Relaxed surfaces of ZrCl4 (P2/c)

Miller indices refer to the conventional cell with roughly a = 6.3 Å, b = 7.3 Å, c = 6.2 Å, beta = 108.9°. A slab's termination, or an adsorbate's site, needn't be the most stable one. Unless it was free, the lattice is the bulk crystal's, which may come from another functional.

A (120) slab (32 Cl and 8 Zr atoms), relaxed in r2SCAN+rVV10:
40
Lattice="6.2145 0 0 2.0983 14.0029 0 0 0 30.5897" pbc="T T F"
Cl 1.639 1.377 7.482
Cl 3.478 3.98 9.091
Cl 4.607 0.499 9.195
Zr 2.564 1.892 9.551
Cl 0.522 2.831 10.646
Cl 5.863 6.416 10.605
Cl 3.601 13.655 10.553
Zr 5.673 0.592 11.644
Cl 3.632 1.99 12.003
Cl 6.841 12.512 12.09
Cl 1.5 9.022 12.188
Cl 2.614 5.551 12.332
Zr 6.785 6.948 12.671
Cl 0.397 1.115 13.706
Cl 5.72 4.721 13.701
Cl 3.759 11.48 13.741
Cl 4.744 7.9 13.759
Zr 3.677 5.672 14.782
Cl 1.634 7.072 15.122
Cl 2.743 3.594 15.238
Cl 3.512 0.096 15.352
Cl 6.719 10.621 15.467
Zr 4.676 12.02 15.808
Cl 4.594 6.213 16.849
Cl 3.609 9.793 16.831
Cl 5.858 2.574 16.884
Cl 2.633 12.972 16.889
Zr 7.783 10.745 17.919
Cl 5.739 12.142 18.257
Cl 6.853 8.671 18.401
Cl 1.512 5.18 18.499
Cl 2.623 1.7 18.587
Zr 0.581 3.098 18.945
Cl 5.732 0.859 19.944
Cl 4.752 4.037 20.037
Cl 2.49 11.277 19.985
Zr 3.691 1.797 21.039
Cl 1.647 3.191 21.395
Cl 4.875 13.713 21.499
Cl 4.616 2.312 23.108

A (110) slab (24 Cl and 6 Zr atoms), relaxed in r2SCAN+rVV10:
30
Lattice="6.2145 0 0 -2.0581 9.4567 0 0 0 30.0466" pbc="T T F"
Cl -0.385 8.657 7.48
Cl 2.588 7.268 8.814
Zr 0.545 8.473 9.602
Cl 3.537 1.132 9.834
Cl -0.519 6.031 9.829
Cl 2.719 4.459 10.912
Cl -1.493 9.013 10.945
Zr 3.654 6.571 11.164
Cl 1.612 7.779 11.955
Cl -0.373 2.936 12.111
Cl 4.584 6.394 13.287
Cl 2.592 1.569 13.455
Zr 0.544 2.769 14.241
Cl 5.697 0.329 14.473
Cl 1.473 4.885 14.497
Cl 0.666 8.214 15.55
Cl 4.714 3.313 15.574
Zr 3.652 0.873 15.806
Cl 1.604 2.074 16.592
Cl 3.769 6.705 16.76
Cl 4.57 0.706 17.936
Cl 0.526 5.32 18.092
Zr 4.699 6.528 18.882
Cl 3.632 4.086 19.101
Cl -0.58 8.64 19.135
Cl 0.659 2.511 20.213
Cl 2.657 7.068 20.218
Zr 1.593 4.626 20.445
Cl -0.449 5.831 21.233
Cl 2.523 4.442 22.567

A (100) slab (24 Cl and 6 Zr atoms), relaxed in r2SCAN+rVV10:
30
Lattice="6.2145 0 0 0 7.3402 0 0 0 29.9925" pbc="T T F"
Cl 1.686 2.703 7.475
Cl 4.793 4.637 7.475
Cl 4.653 0.803 7.651
Cl 1.545 6.537 7.651
Zr 2.605 1.228 9.02
Zr 5.712 6.112 9.02
Cl 0.56 0.802 10.396
Cl 3.668 6.538 10.396
Cl 3.531 2.704 10.559
Cl 0.424 4.636 10.559
Cl 5.828 2.703 13.462
Cl 2.721 4.637 13.462
Cl 2.59 0.803 13.621
Cl 5.697 6.538 13.621
Zr 0.545 1.227 14.996
Zr 3.652 6.113 14.996
Cl 4.714 0.803 16.371
Cl 1.607 6.538 16.371
Cl 1.476 2.703 16.531
Cl 4.583 4.637 16.531
Cl 3.773 2.704 19.434
Cl 0.665 4.636 19.434
Cl 0.529 0.802 19.597
Cl 3.636 6.538 19.597
Zr 4.699 1.228 20.972
Zr 1.592 6.112 20.972
Cl 2.651 0.803 22.342
Cl 5.759 6.537 22.342
Cl 5.618 2.703 22.518
Cl 2.51 4.637 22.518

A (010) slab (16 Cl and 4 Zr atoms), relaxed in r2SCAN+rVV10:
20
Lattice="6.2145 0 0 -2.0581 5.9624 0 0 0 27.748" pbc="T T F"
Cl 5.574 1.534 7.473
Cl 1.689 4.428 7.473
Zr 4.661 0 8.96
Cl 2.617 1.373 9.397
Cl -1.568 4.589 9.397
Cl 5.725 1.374 10.995
Cl 1.539 4.589 10.995
Zr 1.554 0 11.427
Cl 2.485 1.534 12.904
Cl -1.436 4.429 12.904
Cl 5.592 1.534 14.844
Cl 1.671 4.429 14.844
Zr 4.661 0 16.321
Cl 2.617 1.374 16.753
Cl -1.568 4.589 16.753
Cl 5.725 1.373 18.351
Cl 1.539 4.589 18.351
Zr 1.554 0 18.788
Cl 2.467 1.534 20.275
Cl -1.418 4.428 20.275

A (011) slab (24 Cl and 6 Zr atoms), relaxed in r2SCAN+rVV10:
30
Lattice="6.3076 0 0 2.0277 9.4014 0 0 0 27.7815" pbc="T T F"
Cl 7.401 6.151 7.296
Cl 3.545 1.589 7.611
Cl 6.655 3.225 8.704
Cl 4.524 7.585 8.722
Zr 5.902 5.73 9.037
Zr 4.681 1.951 9.602
Cl 3.801 4.436 9.657
Cl 7.92 9.371 9.765
Cl 7.006 6.099 11.026
Cl 2.764 1.368 11.083
Cl 5.695 2.667 12.001
Cl 3.656 7.437 12.316
Cl 2.61 4.102 13.296
Cl 6.754 9.009 13.377
Zr 3.764 2.091 13.466
Zr 4.796 7.76 14.315
Cl 1.806 0.843 14.405
Cl 5.95 5.749 14.485
Cl 4.904 2.415 15.465
Cl 2.865 7.185 15.78
Cl 5.796 8.483 16.698
Cl 1.554 3.753 16.756
Cl 0.64 0.48 18.016
Cl 4.759 5.415 18.125
Zr 3.879 7.901 18.179
Zr 2.658 4.122 18.744
Cl 4.036 2.267 19.059
Cl 1.905 6.627 19.078
Cl 5.015 8.263 20.171
Cl 1.159 3.701 20.486

A (12-2) slab (40 Cl and 10 Zr atoms), relaxed in r2SCAN+rVV10:
50
Lattice="9.6176 0 0 1.3558 12.0319 0 0 0 29.1836" pbc="T T F"
Cl 7.572 10.564 7.42
Cl 0.917 0.823 8.79
Cl 4.571 9.977 8.763
Zr 6.845 11.057 9.582
Cl 1.225 9.573 9.748
Cl 4.912 4.016 9.758
Cl 7.014 0.731 10.03
Zr 2.889 11.133 10.222
Cl 3.757 0.401 10.815
Cl 7.43 9.334 10.998
Cl 9.333 6.423 11.127
Cl 1.935 3.538 11.168
Zr 4.221 4.618 11.907
Cl 3.815 9.458 12.114
Cl 8.202 3.217 12.194
Cl 5.755 6.348 12.24
Cl 0.56 0.153 12.264
Zr 9.9 4.746 12.625
Cl 2.529 6.021 13.178
Cl 4.842 2.959 13.378
Cl 10.246 9.207 13.524
Cl 6.71 0.075 13.596
Zr 2.859 10.533 14.149
Cl 1.198 3.061 14.532
Cl 6.899 8.881 14.607
Cl 4.588 12.027 14.577
Cl 8.933 5.814 14.651
Zr 8.628 10.374 15.035
Cl 3.421 8.8 15.588
Cl 10.858 11.7 15.659
Cl 5.289 5.917 15.806
Cl 7.602 2.855 16.006
Zr 9.849 4.129 16.558
Cl 4.376 2.527 16.944
Cl 9.571 8.723 16.92
Cl 1.929 5.658 16.99
Cl 7.672 11.449 17.07
Zr 5.91 4.257 17.277
Cl 8.196 5.338 18.016
Cl 0.798 2.453 18.057
Cl 4.057 11.573 18.186
Cl 6.374 8.474 18.368
Zr 8.598 9.774 18.962
Cl 3.117 8.145 19.153
Cl 5.219 4.859 19.426
Cl 10.262 11.334 19.436
Zr 4.642 9.85 19.602
Cl 9.214 8.053 20.393
Cl 6.916 10.93 20.421
Cl 3.915 10.344 21.764

A (012) slab (40 Cl and 10 Zr atoms), relaxed in r2SCAN+rVV10:
50
Lattice="6.3076 0 0 2.0277 15.8121 0 0 0 30.7955" pbc="T T F"
Cl 7.111 13.986 7.156
Cl 2.286 0.026 8.232
Cl 3.549 9.809 8.988
Zr 5.754 14.193 9.043
Cl 6.622 11.744 9.567
Cl 5.437 5.148 10.127
Cl 3.727 13.12 10.119
Cl 6.975 15.237 10.702
Zr 4.675 10.746 10.79
Cl 2.546 6.935 11.06
Cl 5.913 8.916 11.523
Cl 1.606 0.942 11.733
Zr 3.937 5.268 11.913
Cl 4.703 2.785 12.352
Cl 2.761 10.593 12.38
Cl 1.84 4.226 12.906
Cl 5.667 12.157 12.865
Zr 2.718 1.837 13.566
Cl 5.029 6.2 13.714
Cl 2.56 13.868 13.651
Cl 5.926 15.778 14.291
Zr 3.732 12.017 14.43
Cl 1.677 7.779 14.55
Cl 0.784 1.704 15.127
Cl 4.74 9.635 15.094
Cl 3.72 3.197 15.668
Cl 1.792 11.078 15.702
Cl 4.855 12.933 16.246
Zr 2.8 8.695 16.365
Cl 6.914 4.934 16.504
Cl 3.973 6.845 17.145
Cl 7.811 14.512 17.081
Zr 1.787 3.064 17.23
Cl 2.665 0.675 17.889
Cl 7.173 8.556 17.931
Cl 6.109 2.115 18.443
Cl 3.771 10.119 18.415
Zr 2.596 15.444 18.883
Cl 2.899 3.958 19.062
Cl 6.927 11.796 19.272
Cl 3.986 13.777 19.735
Zr 1.857 9.967 20.006
Cl 5.865 5.476 20.094
Cl 2.805 7.592 20.677
Cl 7.403 15.564 20.669
Cl 6.218 8.969 21.229
Zr 7.086 6.519 21.752
Cl 2.983 10.903 21.807
Cl 2.219 4.875 22.563
Cl 5.729 6.727 23.639

A (131) slab (48 Cl and 12 Zr atoms), relaxed in r2SCAN+rVV10:
60
Lattice="10.1973 0 0 4.9271 13.1419 0 0 0 30.6172" pbc="T T F"
Cl 6.141 11.873 7.398
Cl 6.465 8.974 9.446
Cl 11.279 8.881 9.472
Zr 6.277 11.286 9.642
Cl 14.021 11.465 10.048
Cl 8.753 11.58 9.975
Cl 6.157 0.807 10.067
Cl 1.525 0.697 10.298
Cl 3.713 3.21 10.85
Zr 3.98 0.894 10.92
Cl 6.273 5.894 11.54
Cl 11.584 5.944 11.483
Zr 11.445 8.252 11.705
Cl 3.708 8.576 11.999
Cl 8.989 8.434 12.133
Cl 6.221 10.989 12.312
Cl 11.497 10.834 12.399
Zr 13.956 11.159 12.705
Cl 8.881 0.325 12.923
Cl 4.082 0.347 13.155
Cl 6.579 2.952 13.546
Cl 1.205 2.885 13.595
Zr 6.41 5.26 13.769
Cl 8.877 5.556 14.088
Cl 3.953 5.419 14.182
Cl 11.409 7.954 14.366
Cl 6.485 7.831 14.482
Zr 8.954 8.125 14.79
Cl 14.077 10.503 14.93
Cl 8.825 10.437 15.009
Cl 6.414 13.076 15.608
Cl 11.36 13.01 15.687
Zr 1.358 2.246 15.827
Cl 3.827 2.54 16.135
Cl 9.1 2.417 16.251
Cl 6.359 4.952 16.435
Cl 11.632 4.815 16.529
Zr 3.902 5.112 16.848
Cl 9.107 7.486 17.022
Cl 3.732 7.419 17.071
Cl 6.23 10.024 17.462
Cl 11.628 10.047 17.694
Zr 11.48 12.354 17.912
Cl 13.939 12.679 18.218
Cl 9.018 12.524 18.305
Cl 1.323 1.938 18.484
Cl 6.604 1.795 18.618
Zr 9.064 2.119 18.913
Cl 8.925 4.427 19.134
Cl 4.039 4.477 19.077
Zr 6.332 9.477 19.698
Cl 6.599 7.161 19.767
Cl 8.787 9.675 20.319
Cl 4.154 9.564 20.551
Cl 6.486 11.933 20.643
Cl 11.415 12.048 20.57
Zr 8.962 12.227 20.975
Cl 9.23 1.49 21.145
Cl 3.847 1.398 21.171
Cl 9.097 11.64 23.219

A (13-2) slab (48 Cl and 12 Zr atoms), relaxed in r2SCAN+rVV10:
60
Lattice="12.5644 0 0 -4.2774 11.3274 0 0 0 28.0253" pbc="T T F"
Cl 4.983 8.232 7.252
Cl -0.835 7.693 7.644
Cl 2.493 6.171 8.117
Cl -0.444 4.253 8.515
Zr 0.251 6.361 9.21
Cl 5.378 0.961 9.256
Zr 3.843 8.146 9.286
Cl 11.92 0.729 9.492
Cl 4.369 10.298 10.012
Cl -1.611 10.501 9.968
Cl 1.499 8.51 10.15
Cl 8.03 8.608 10.282
Cl 4.947 6.75 10.754
Cl -1.436 6.769 11.004
Zr -3.873 10.703 11.057
Zr 4.052 1.055 11.179
Cl 1.481 5.204 11.295
Cl 7.89 5.019 11.532
Cl 4.558 3.255 11.775
Cl 1.689 1.48 12.018
Cl 11.117 3.429 12.023
Cl 8.13 1.559 12.372
Cl 0.76 11.07 12.797
Cl 6.99 11.067 12.835
Zr 8.873 3.631 13.111
Zr -0.235 5.568 13.07
Cl -2.665 9.485 13.138
Cl 3.709 9.321 13.41
Cl 0.504 7.641 13.816
Cl 6.965 7.736 13.845
Cl 3.991 5.848 14.209
Cl 10.095 5.753 14.181
Cl 0.786 4.168 14.615
Cl 7.16 4.004 14.887
Zr 8.187 9.858 14.914
Zr 4.731 7.921 14.956
Cl 3.736 2.419 15.228
Cl 10.07 2.422 15.19
Cl 0.643 0.603 15.654
Cl 7.084 0.682 16.007
Cl 5.943 10.06 16.003
Cl -0.062 10.234 16.25
Cl 9.17 8.47 16.493
Cl 3.015 8.285 16.73
Zr 4.721 1.107 16.846
Zr 8.368 2.786 16.968
Cl 5.931 6.72 17.021
Cl -0.452 6.739 17.271
Cl 9.03 4.881 17.743
Cl 2.996 4.979 17.876
Cl 0.126 3.191 18.013
Cl 6.107 2.988 18.057
Cl 9.417 1.432 18.533
Zr 0.652 5.343 18.74
Cl 3.395 1.2 18.769
Zr 4.244 7.128 18.815
Cl 4.94 9.236 19.511
Cl 2.003 7.318 19.908
Cl 5.331 5.796 20.381
Cl -0.487 5.256 20.773

A (21-2) slab (40 Cl and 10 Zr atoms), relaxed in r2SCAN+rVV10:
50
Lattice="7.2682 0 0 -3.5538 15.5405 0 0 0 26.6186" pbc="T T F"
Cl 3.692 4.775 6.078
Cl -0.068 13.833 6.81
Cl 0.984 3.245 7.713
Zr 2.485 4.994 8.057
Cl 1.072 6.831 8.06
Cl 2.774 12.859 8.373
Cl 5.885 0.813 8.57
Cl 4.553 6.503 8.83
Zr 0.798 14.63 8.818
Cl 2.476 0.296 9.493
Cl 0.945 10.076 9.94
Cl 4.523 10.199 9.877
Cl 2.934 4.104 10.36
Zr 2.696 11.515 10.46
Cl -0.911 4.158 10.698
Cl 0.856 13.405 10.994
Zr 4.538 6.037 11.273
Cl -2.914 13.415 11.343
Cl -0.983 7.504 11.723
Cl 2.678 7.322 11.822
Cl 0.862 1.526 12.269
Cl 4.559 1.408 12.352
Zr 6.316 2.86 12.831
Cl 2.646 11.045 12.916
Cl -1.135 11.029 13.193
Cl 4.529 4.756 13.426
Cl 0.747 4.74 13.703
Zr -2.923 12.925 13.788
Cl 2.532 14.259 14.35
Cl -1.166 14.376 14.267
Cl 0.716 8.463 14.796
Cl 4.377 8.281 14.896
Cl 6.307 2.37 15.276
Zr -1.145 9.747 15.346
Cl 2.537 2.38 15.625
Cl 4.304 11.627 15.921
Zr 0.698 4.27 16.158
Cl 0.459 11.68 16.258
Cl -1.129 5.586 16.741
Cl 2.448 5.709 16.679
Cl 0.917 15.489 17.126
Zr 2.595 1.155 17.801
Cl -1.159 9.282 17.788
Cl -2.492 14.972 18.048
Cl 0.62 2.926 18.246
Cl 2.322 8.954 18.558
Zr 0.908 10.791 18.561
Cl 2.409 12.54 18.905
Cl 3.461 1.951 19.809
Cl -0.299 11.009 20.541

A (11-1) slab (24 Cl and 6 Zr atoms), relaxed in r2SCAN+rVV10:
30
Lattice="7.2682 0 0 -3.5538 8.9369 0 0 0 28.5994" pbc="T T F"
Cl 0.542 6.943 7.578
Cl 2.744 4.665 8.662
Cl 4.613 1.786 9.428
Cl 1.057 1.523 9.463
Zr 1.107 6.433 9.783
Zr 2.752 2.828 10.361
Cl 2.835 7.77 10.522
Cl -0.796 7.347 10.782
Cl 0.9 4.467 11.348
Cl 4.401 4.475 11.678
Cl 2.751 1.745 12.613
Cl 6.222 1.708 12.894
Cl -2.741 7.778 13.782
Zr 4.416 3.385 13.923
Cl 0.947 7.568 13.891
Cl -1.107 4.702 14.708
Zr 2.692 8.885 14.677
Cl 2.58 4.492 14.817
Cl 4.439 1.625 15.706
Cl 0.642 1.588 15.986
Cl 2.706 7.795 16.921
Cl -1.06 7.803 17.252
Cl 0.636 4.923 17.818
Cl 4.273 4.5 18.077
Zr 0.642 0.505 18.238
Zr -1.267 5.837 18.817
Cl 2.337 1.811 19.137
Cl 6.049 1.548 19.171
Cl -2.904 7.605 19.937
Cl -0.703 5.327 21.022

A (001) slab (24 Cl and 6 Zr atoms), relaxed in r2SCAN+rVV10:
30
Lattice="6.3076 0 0 0 7.3402 0 0 0 32.6557" pbc="T T F"
Cl 6.144 7.087 7.329
Cl 3.402 4.883 7.605
Zr 4.844 6.085 8.986
Cl 6.097 4.471 10.062
Cl 2.843 6.636 10.426
Cl 5.77 0.744 10.484
Cl 2.73 2.768 10.541
Zr 3.802 1.248 11.935
Cl 4.974 2.709 13.317
Cl 1.832 0.837 13.415
Cl 1.608 4.67 13.444
Cl 4.729 6.529 13.377
Zr 2.756 6.119 14.853
Cl 3.882 4.622 16.229
Cl 3.72 0.791 16.324
Cl 0.784 6.549 16.331
Cl 0.623 2.718 16.427
Zr 1.748 1.221 17.803
Cl 2.896 2.67 19.211
Cl 2.672 6.503 19.241
Cl 6.083 0.811 19.279
Cl 5.838 4.632 19.338
Zr 0.702 6.092 20.721
Cl 1.775 4.572 22.115
Cl 1.662 0.705 22.23
Cl 5.043 6.596 22.171
Cl 4.715 2.869 22.593
Zr 5.969 1.255 23.67
Cl 1.102 2.458 25.051
Cl 4.668 0.253 25.326

A (10-1) slab (24 Cl and 6 Zr atoms), relaxed in r2SCAN+rVV10:
30
Lattice="7.2682 0 0 0 7.3402 0 0 0 27.9703" pbc="T T F"
Cl 3.817 7.293 5.756
Cl 6.321 2.708 6.877
Zr 4.662 1.221 7.517
Cl 6.476 6.589 7.692
Cl 2.826 2.637 7.77
Cl 4.621 0.724 9.97
Cl 0.984 4.654 10.036
Zr 6.438 6.102 10.128
Cl 0.847 0.837 10.249
Cl 4.684 4.574 10.195
Cl 2.681 2.707 12.606
Cl 6.425 6.538 12.592
Zr 0.888 1.232 12.715
Cl 6.361 2.703 12.827
Cl 2.633 6.548 12.793
Cl 4.461 4.637 15.143
Cl 0.921 0.792 15.177
Zr 2.666 6.108 15.255
Cl 4.397 0.802 15.378
Cl 0.873 4.633 15.365
Cl 2.707 6.503 17.721
Zr 4.384 1.239 17.843
Cl 6.138 2.767 17.775
Cl 2.57 2.686 17.935
Cl 6.201 6.616 18.001
Cl 0.727 4.703 20.2
Cl 4.346 0.751 20.278
Zr 6.16 6.119 20.454
Cl 4.501 4.632 21.093
Cl 7.005 0.048 22.214

A (31-2) slab (48 Cl and 12 Zr atoms), relaxed in r2SCAN+rVV10 with the first 32 atoms held:
60
Lattice="10.3298 0 0 -2.3986 13.8286 0 0 0 30.5661" pbc="T T F"
Cl 6.532 8.322 12.104
Cl 9.003 2.427 12.75
Cl 3.878 2.616 12.795
Zr 6.321 10.43 13.061
Cl -1.345 10.58 13.212
Cl 4.012 10.606 13.252
Cl 6.409 4.945 13.507
Cl 1.436 4.97 13.546
Zr 4.099 5.121 13.697
Cl 6.543 12.935 13.963
Cl 1.418 13.123 14.008
Cl 3.889 7.228 14.654
Cl -1.236 7.417 14.699
Zr 3.606 1.402 14.965
Cl 6.269 1.553 15.116
Cl 1.296 1.578 15.156
Cl 1.295 9.746 15.411
Cl 6.652 9.771 15.45
Zr -1.015 9.922 15.601
Cl 3.828 3.907 15.867
Cl 9.033 4.095 15.912
Cl -1.225 12.029 16.558
Cl 3.98 12.218 16.603
Zr 8.822 6.203 16.869
Cl 1.155 6.353 17.02
Cl 6.512 6.379 17.06
Cl 8.91 0.718 17.315
Cl 3.937 0.744 17.354
Zr 6.6 0.894 17.505
Cl -1.286 8.708 17.771
Cl 3.919 8.896 17.816
Cl 6.389 3.001 18.462
Cl 0.217 9.839 8.075
Cl 1.466 6.862 9.006
Cl 3.904 9.476 9.199
Cl 8.155 0.797 9.837
Zr 1.677 9.387 9.835
Cl 1.301 3.566 10.134
Cl 1.415 11.42 10.945
Cl 6.631 11.647 10.923
Zr 1.107 5.644 11.154
Cl 3.774 5.794 11.315
Cl 9.126 5.836 11.295
Cl 1.296 0.259 11.374
Zr 9.355 0.329 11.785
Cl 1.301 8.175 11.999
Cl 1.29 3.149 18.567
Zr 3.567 10.994 18.781
Cl 1.295 11.065 19.192
Cl 3.795 5.488 19.272
Cl 9.148 5.53 19.251
Zr 1.484 5.679 19.412
Cl 3.891 13.505 19.643
Cl -1.222 13.732 19.621
Cl 1.29 7.758 20.432
Zr 0.915 1.937 20.731
Cl 4.766 10.527 20.729
Cl 9.017 1.848 21.367
Cl 1.125 4.462 21.56
Cl 2.374 1.485 22.491

A (12-1) slab (32 Cl and 8 Zr atoms), relaxed in r2SCAN+rVV10:
40
Lattice="7.2682 0 0 0.1605 12.5634 0 0 0 27.0009" pbc="T T F"
Cl 4.126 9.24 7.31
Cl 4.698 3.451 7.591
Cl 0.982 3.801 7.573
Cl 6.35 6.761 7.661
Zr 6.39 4.521 8.77
Zr 4.74 8.14 9.274
Cl 4.543 5.807 10.201
Cl 6.494 9.216 10.316
Cl 4.615 12.331 10.449
Cl 0.769 5.721 10.513
Cl 2.876 8.754 10.539
Cl 6.411 2.831 10.604
Cl 1.057 12.152 10.573
Cl 2.633 2.769 10.716
Zr 2.674 0.496 11.756
Zr 0.859 3.978 12.302
Cl 0.93 1.72 13.376
Cl 2.626 4.958 13.448
Cl 0.947 8.144 13.442
Cl 4.397 1.586 13.493
Cl 2.872 11.279 13.508
Cl 6.321 4.721 13.559
Cl 4.642 7.908 13.553
Cl 6.338 11.145 13.625
Zr 6.409 8.887 14.699
Zr 4.594 12.37 15.245
Cl 4.635 10.096 16.285
Cl 6.211 0.714 16.428
Cl 0.857 10.035 16.397
Cl 4.392 4.112 16.462
Cl 6.499 7.145 16.488
Cl 2.653 0.535 16.552
Cl 0.774 3.649 16.684
Cl 2.725 7.059 16.8
Zr 2.528 4.725 17.727
Zr 0.878 8.345 18.231
Cl 0.918 6.105 19.339
Cl 6.286 9.065 19.428
Cl 2.57 9.415 19.41
Cl 3.142 3.626 19.691

A (111) slab (32 Cl and 8 Zr atoms), relaxed in r2SCAN+rVV10:
40
Lattice="9.6176 0 0 4.2723 8.6841 0 0 0 28.7473" pbc="T T F"
Cl 2.359 0.001 7.438
Cl 8.402 0.856 8.217
Cl 11.876 6.149 8.732
Cl 5.175 1.416 9.001
Zr 11.148 8.258 9.432
Zr 2.925 0.224 9.678
Cl 8.86 7.022 9.832
Cl 1.927 2.489 9.957
Cl 7.99 3.53 10.747
Cl 5.515 7.633 10.662
Cl 4.524 4.332 11.447
Cl 11.745 8.494 11.644
Cl 3.8 0.819 12.157
Cl 10.782 4.979 12.312
Zr 2.812 3.097 12.413
Zr 8.558 3.684 12.998
Cl 10.198 1.797 13.098
Cl 7.58 5.963 13.293
Cl 6.832 2.465 13.969
Cl 4.079 6.934 14.079
Cl 3.341 3.284 14.668
Cl 10.205 7.753 14.779
Cl 9.457 4.255 15.455
Cl 6.839 8.422 15.649
Zr 8.479 6.534 15.749
Zr 4.608 7.121 16.334
Cl 6.255 5.239 16.435
Cl 8.965 0.715 16.59
Cl 5.292 1.724 17.104
Cl 2.895 5.886 17.3
Cl 9.047 6.688 18
Cl 1.905 2.586 18.085
Cl 5.492 7.73 18.79
Cl 8.177 3.197 18.915
Zr 9.84 1.311 19.069
Zr 5.889 1.96 19.315
Cl 7.59 0.118 19.746
Cl 5.161 4.069 20.016
Cl 4.363 0.678 20.53
Cl 0.788 1.533 21.31

A (21-1) slab (32 Cl and 8 Zr atoms), relaxed in r2SCAN+rVV10:
40
Lattice="9.6176 0 0 -2.9164 9.9096 0 0 0 26.8328" pbc="T T F"
Cl 3.309 5.679 7.015
Cl 0.399 4.11 7.495
Cl 6.668 3.201 7.909
Cl 3.289 2.151 8.477
Zr 2.675 4.352 8.826
Zr 8.339 3.945 9.348
Cl -0.392 1.416 9.546
Cl 7.771 6.19 9.514
Cl 5.994 0.316 10.338
Cl 4.245 5.188 10.338
Cl 0.965 4.446 10.683
Cl -0.276 9.261 10.81
Cl 7.342 3.296 11.54
Cl 5.834 8.424 11.542
Zr 8.221 0.768 11.738
Zr 4.341 0.107 12.206
Cl 3.777 2.351 12.425
Cl 2.308 7.515 12.43
Cl 0.323 1.517 13.108
Cl -0.938 6.417 13.225
Cl 6.566 0.582 13.608
Cl 5.305 5.481 13.725
Cl 1.851 4.648 14.408
Cl 0.404 9.393 14.403
Zr 1.287 6.891 14.627
Zr 7.024 6.231 15.095
Cl 7.903 3.703 15.293
Cl 6.495 8.484 15.291
Cl 2.988 7.647 16.023
Cl 4.663 2.552 16.149
Cl 1.383 1.811 16.495
Cl -0.366 6.682 16.495
Cl 7.475 0.809 17.318
Cl 6.02 5.583 17.287
Zr 6.907 3.054 17.485
Zr 2.954 2.646 18.007
Cl 2.34 4.848 18.356
Cl -1.04 3.798 18.924
Cl 5.229 2.889 19.338
Cl 2.319 1.32 19.818
